Relaxed surfaces of Sr3Al2O6 (R-3c)

Miller indices refer to the conventional cell with roughly a = 11.2 Å, c = 27.6 Å. A slab's termination, or an adsorbate's site, needn't be the most stable one. Unless it was free, the lattice is the bulk crystal's, which may come from another functional.

A (11-26) slab (36 Al, 108 O and 54 Sr atoms), relaxed in r2SCAN with the first 72 atoms held:
198
Lattice="15.939 0 0 -7.9238 17.7794 0 0 0 26.1556" pbc="T T F"
Sr 4.076 3.71 11.233
Sr 0.201 12.404 11.233
Sr 12.046 3.475 11.311
Sr -3.871 12.482 11.272
Sr 4.099 12.482 11.272
Sr 7.996 12.561 11.311
O -5.486 17.278 11.618
O 0.563 9.959 11.656
O 2.611 5.663 11.805
O 8.532 9.399 11.843
O -4.341 9.843 11.772
O 2.274 17.184 11.806
O 0.081 0.769 11.864
Al 1.818 1.107 11.906
Al 9.741 1.086 11.948
O 3.629 9.562 11.867
O 10.165 6.037 11.992
O -2.167 5.2 12.07
Sr -1.899 9.809 12.137
Sr 6.07 9.809 12.137
Al 14.35 1.185 12.243
Al 6.335 1.227 12.264
O 6.279 5.617 12.296
O 8.071 0.983 12.501
Al 10.034 9.979 12.542
Al 2.065 9.917 12.563
O 2.484 14.192 12.652
O -5.695 14.38 12.746
O 9.888 11.715 12.807
O 6.002 12.233 12.796
O 10.581 2.261 12.945
O 5.803 2.79 12.878
Sr 8.171 7.193 12.98
Sr 0.027 7.116 13.137
Sr 4.099 7.155 13.058
Sr 12.068 7.155 13.058
Sr -3.848 16.044 13.058
Sr 0.137 16.044 13.058
Sr 4.122 16.044 13.058
Sr 8.106 16.044 13.058
O 2.395 11.519 13.239
O -2.383 12.048 13.171
O 2.195 2.076 13.32
O 14.248 2.594 13.309
O 5.969 17.708 13.37
O 5.714 0.117 13.464
Al -1.836 4.33 13.575
Al 6.133 4.392 13.554
O 0.126 13.326 13.615
O 1.919 8.692 13.82
Al 1.863 13.082 13.852
Al 9.786 13.124 13.873
Sr 2.128 4.5 13.979
Sr 10.097 4.5 13.979
O 10.365 9.109 14.047
O -1.967 8.272 14.124
O 4.569 4.747 14.25
Al -1.543 13.223 14.168
Al 6.38 13.202 14.21
O 12.539 4.466 14.344
O -0.335 4.91 14.273
O 5.587 8.646 14.312
O 8.117 13.54 14.252
O -2 14.904 14.31
O 7.635 4.35 14.46
O 5.76 14.811 14.499
Sr 0.201 1.748 14.805
Sr 4.099 1.827 14.844
Sr 12.068 1.827 14.844
Sr -3.848 10.834 14.805
Sr 7.996 1.905 14.884
Sr 4.122 10.599 14.884
Sr -3.626 15.488 7.347
Sr 11.69 5.192 8.043
Sr 3.601 5.261 8.036
O -0.076 11.796 7.996
O 8.528 2.379 8.165
O 3.729 2.873 8.246
O 11.73 2.808 8.274
O 2.083 9.945 8.329
O 10.351 10.004 8.322
O 7.878 11.171 8.341
O 0.603 2.011 8.368
O -5.338 16.44 8.446
Al 1.547 11.525 8.497
O -2.325 13.714 8.489
Al 9.564 11.448 8.607
O 2.169 16.697 8.621
Al -1.573 12.21 8.667
O -1.998 16.479 8.709
Sr 14.3 2.775 8.787
Sr 6.323 2.926 8.752
Al 6.394 11.879 8.814
Al 10.054 2.72 8.943
Al 2.078 2.709 8.961
O 6.277 16.623 8.991
Sr 8.231 0.04 9.082
O 6.264 13.507 9.07
O -2.255 5.137 9.26
O 2.373 7.096 9.272
O 10.516 7.09 9.263
Sr -7.546 17.557 9.278
O 1.859 4.421 9.372
Sr 8.427 8.621 9.419
Sr 0.436 8.611 9.519
Sr 4.082 17.695 9.526
O 5.433 5.079 9.565
Sr -3.908 8.936 9.564
Sr 3.954 8.952 9.569
O 10.159 4.368 9.675
O 2.127 12.554 9.704
O 10.023 12.666 9.672
Sr 4.075 0.064 9.813
O 5.528 10.842 9.824
Al -1.884 15.056 9.767
O -2.073 11.157 9.919
Al 6.19 15.128 9.897
O 8.031 6.36 10.223
Sr 2.194 15.074 10.226
O 10.117 1.647 10.316
Al 1.703 5.854 10.331
Al 9.712 5.912 10.308
Sr -5.783 15.059 10.381
O 2.492 1.951 10.512
O 5.945 1.401 10.551
Al -1.663 6.068 10.607
Al 6.335 6.171 10.599
O -0.376 14.735 10.586
O 0.083 6.394 10.721
O 5.833 7.84 10.679
O 13.518 1.657 10.764
O -2.185 7.746 10.833
O -3.317 14.977 10.772
O 4.656 15.054 10.765
O 7.709 14.977 10.858
O -5.226 12.711 15.305
O -7.414 17.089 15.26
O 3.618 17.202 15.335
O 10.327 6.654 15.374
O -4.374 17.022 15.383
O 2.156 6.517 15.516
O 0.661 17.217 15.5
O 8.04 8.077 15.6
Al 1.804 8.262 15.562
Al 9.792 8.354 15.557
O 5.864 12.328 15.622
O 2.232 12.974 15.572
Sr 6.076 17.012 15.728
Al -1.629 8.4 15.8
O -1.572 12.648 15.824
Al 6.289 8.387 15.853
Sr -1.918 17.041 15.885
O 0.118 8.202 16.133
O 10.183 3.109 16.158
Al -5.913 16.911 16.242
O 2.625 3.43 16.262
Al 2.198 17.041 16.334
O 14.13 1.626 16.432
O 6.092 1.719 16.398
Sr 4.188 14.142 16.401
O 2.666 9.45 16.455
O -2.128 9.916 16.517
Sr 4.186 5.416 16.623
Sr 12.159 5.494 16.596
Sr 7.769 5.608 16.58
Sr -0.114 5.661 16.62
Sr -3.647 14.402 16.631
Sr 0.148 14.42 16.737
O 5.919 6.98 16.763
O 6.064 9.827 16.834
Sr 7.818 14.411 16.812
O -2.096 7.135 16.915
O 10.083 9.451 16.899
O 1.936 0.749 17.104
O -6.011 15.37 17.108
Al -1.86 11.602 17.177
Al 5.99 11.571 17.213
Al 1.791 2.388 17.303
O 2.357 15.617 17.383
Al 9.741 2.095 17.46
Al 14.558 2.851 17.502
Sr 2.128 11.457 17.492
Sr 10.242 11.858 17.452
O -1.715 15.412 17.46
O 10.493 0.591 17.633
Al 6.621 2.743 17.637
O 5.727 15.632 17.667
O 0.31 3.123 17.76
O 6.034 4.297 17.797
O 13.74 4.268 17.811
O -3.426 12.073 17.769
O 4.433 12.057 17.836
O 7.65 11.833 17.866
Sr 8.014 9.468 18.03
O 8.248 2.507 18.147
O -0.375 11.296 18.129
Sr -0.791 9.074 18.346
Sr 3.985 16.609 18.726
